Relaxed structures from a DFT study of Ir on Au's site in Au (Fm-3m)

They can include metastable forms and reference structures, such as a clean host or a free molecule. Learned potentials proposed many of the starting structures, and made any amorphous part.

A periodic cell (Au215Ir), relaxed in r2SCAN:
216
Lattice="0 12.3734 12.3734 12.3734 0 12.3734 12.3734 12.3734 0" pbc="T T T"
Ir 0 0 0
Au 2.033 2.033 0
Au 4.108 4.108 0
Au 6.187 6.187 0
Au 8.265 8.265 0
Au 10.34 10.34 0
Au 2.033 0 2.033
Au 0 2.033 2.033
Au 12.373 10.34 2.033
Au 10.34 12.373 2.033
Au 6.183 4.124 2.061
Au 4.124 6.183 2.061
Au 8.249 6.19 2.061
Au 6.19 8.249 2.061
Au 4.108 0 4.108
Au 6.183 2.061 4.124
Au 0 4.108 4.108
Au 4.122 4.122 4.122
Au 8.249 4.125 4.125
Au 2.061 6.183 4.124
Au 6.187 6.187 4.124
Au 10.312 6.19 4.124
Au 4.125 8.249 4.125
Au 8.252 8.252 4.122
Au 12.373 8.265 4.108
Au 6.19 10.312 4.124
Au 10.317 10.317 4.118
Au 14.43 10.317 4.118
Au 8.265 12.373 4.108
Au 10.317 14.43 4.118
Au 14.43 14.43 4.118
Au 12.373 12.373 4.152
Au 6.187 0 6.187
Au 4.124 2.061 6.183
Au 8.249 2.061 6.19
Au 2.061 4.124 6.183
Au 6.187 4.124 6.187
Au 10.312 4.124 6.19
Au 0 6.187 6.187
Au 4.124 6.187 6.187
Au 8.249 6.187 6.187
Au 12.373 6.187 6.187
Au 2.061 8.249 6.19
Au 6.187 8.249 6.187
Au 10.312 8.249 6.183
Au 14.435 8.249 6.183
Au 4.124 10.312 6.19
Au 8.249 10.312 6.183
Au 12.373 10.307 6.191
Au 16.498 10.312 6.183
Au 6.187 12.373 6.187
Au 10.307 12.373 6.191
Au 14.44 12.373 6.191
Au 8.249 14.435 6.183
Au 12.373 14.44 6.191
Au 10.312 16.498 6.183
Au 6.19 2.061 8.249
Au 4.125 4.125 8.249
Au 2.061 6.19 8.249
Au 6.187 6.187 8.249
Au 10.312 6.183 8.249
Au 14.435 6.183 8.249
Au 8.249 8.249 8.249
Au 12.373 8.247 8.247
Au 16.498 8.249 8.249
Au 6.183 10.312 8.249
Au 10.31 10.31 8.249
Au 14.437 10.31 8.249
Au 18.564 10.312 8.249
Au 8.247 12.373 8.247
Au 12.373 12.373 8.25
Au 16.499 12.373 8.247
Au 6.183 14.435 8.249
Au 10.31 14.437 8.249
Au 14.437 14.437 8.249
Au 8.249 16.498 8.249
Au 12.373 16.499 8.247
Au 10.312 18.564 8.249
Au 8.265 0 8.265
Au 8.252 4.122 8.252
Au 12.373 4.108 8.265
Au 0 8.265 8.265
Au 4.122 8.252 8.252
Au 4.108 12.373 8.265
Au 10.34 0 10.34
Au 12.373 2.033 10.34
Au 6.19 4.124 10.312
Au 10.317 4.118 10.317
Au 14.43 4.118 10.317
Au 4.124 6.19 10.312
Au 8.249 6.183 10.312
Au 12.373 6.191 10.307
Au 16.498 6.183 10.312
Au 6.183 8.249 10.312
Au 10.31 8.249 10.31
Au 14.437 8.249 10.31
Au 18.564 8.249 10.312
Au 0 10.34 10.34
Au 4.118 10.317 10.317
Au 8.249 10.31 10.31
Au 12.373 10.311 10.311
Au 16.498 10.31 10.31
Au 20.629 10.317 10.317
Au 2.033 12.373 10.34
Au 6.191 12.373 10.307
Au 10.311 12.373 10.311
Au 14.436 12.373 10.311
Au 18.556 12.373 10.307
Au 4.118 14.43 10.317
Au 8.249 14.437 10.31
Au 12.373 14.436 10.311
Au 16.498 14.437 10.31
Au 20.629 14.43 10.317
Au 6.183 16.498 10.312
Au 10.31 16.498 10.31
Au 14.437 16.498 10.31
Au 8.249 18.564 10.312
Au 12.373 18.556 10.307
Au 10.317 20.629 10.317
Au 14.43 20.629 10.317
Au 10.34 2.033 12.373
Au 8.265 4.108 12.373
Au 12.373 4.152 12.373
Au 6.187 6.187 12.373
Au 10.307 6.191 12.373
Au 14.44 6.191 12.373
Au 8.247 8.247 12.373
Au 12.373 8.25 12.373
Au 16.499 8.247 12.373
Au 4.108 8.265 12.373
Au 2.033 10.34 12.373
Au 6.191 10.307 12.373
Au 10.311 10.311 12.373
Au 14.436 10.311 12.373
Au 18.556 10.307 12.373
Au 4.152 12.373 12.373
Au 8.25 12.373 12.373
Au 12.373 12.373 12.373
Au 16.497 12.373 12.373
Au 20.595 12.373 12.373
Au 6.191 14.44 12.373
Au 10.311 14.436 12.373
Au 14.436 14.436 12.373
Au 18.556 14.44 12.373
Au 8.247 16.499 12.373
Au 12.373 16.497 12.373
Au 16.499 16.499 12.373
Au 10.307 18.556 12.373
Au 14.44 18.556 12.373
Au 12.373 20.595 12.373
Au 10.317 4.118 14.43
Au 14.43 4.118 14.43
Au 8.249 6.183 14.435
Au 12.373 6.191 14.44
Au 6.183 8.249 14.435
Au 10.31 8.249 14.437
Au 14.437 8.249 14.437
Au 4.118 10.317 14.43
Au 8.249 10.31 14.437
Au 12.373 10.311 14.436
Au 16.498 10.31 14.437
Au 20.629 10.317 14.43
Au 6.191 12.373 14.44
Au 10.311 12.373 14.436
Au 14.436 12.373 14.436
Au 18.556 12.373 14.44
Au 4.118 14.43 14.43
Au 8.249 14.437 14.437
Au 12.373 14.436 14.436
Au 16.498 14.437 14.437
Au 20.629 14.43 14.43
Au 10.31 16.498 14.437
Au 14.437 16.498 14.437
Au 18.564 16.498 14.435
Au 12.373 18.556 14.44
Au 16.498 18.564 14.435
Au 10.317 20.629 14.43
Au 14.43 20.629 14.43
Au 10.312 6.183 16.498
Au 8.249 8.249 16.498
Au 12.373 8.247 16.499
Au 6.183 10.312 16.498
Au 10.31 10.31 16.498
Au 14.437 10.31 16.498
Au 8.247 12.373 16.499
Au 12.373 12.373 16.497
Au 16.499 12.373 16.499
Au 10.31 14.437 16.498
Au 14.437 14.437 16.498
Au 18.564 14.435 16.498
Au 12.373 16.499 16.499
Au 16.498 16.498 16.498
Au 20.625 16.495 16.495
Au 14.435 18.564 16.498
Au 18.56 18.56 16.497
Au 16.495 20.625 16.495
Au 10.312 8.249 18.564
Au 8.249 10.312 18.564
Au 12.373 10.307 18.556
Au 10.307 12.373 18.556
Au 14.44 12.373 18.556
Au 12.373 14.44 18.556
Au 16.498 14.435 18.564
Au 14.435 16.498 18.564
Au 18.56 16.497 18.56
Au 16.497 18.56 18.56
Au 20.623 18.56 18.56
Au 18.56 20.623 18.56
Au 10.317 10.317 20.629
Au 14.43 10.317 20.629
Au 12.373 12.373 20.595
Au 10.317 14.43 20.629
Au 14.43 14.43 20.629
Au 16.495 16.495 20.625
Au 18.56 18.56 20.623
Au 20.625 20.625 20.625
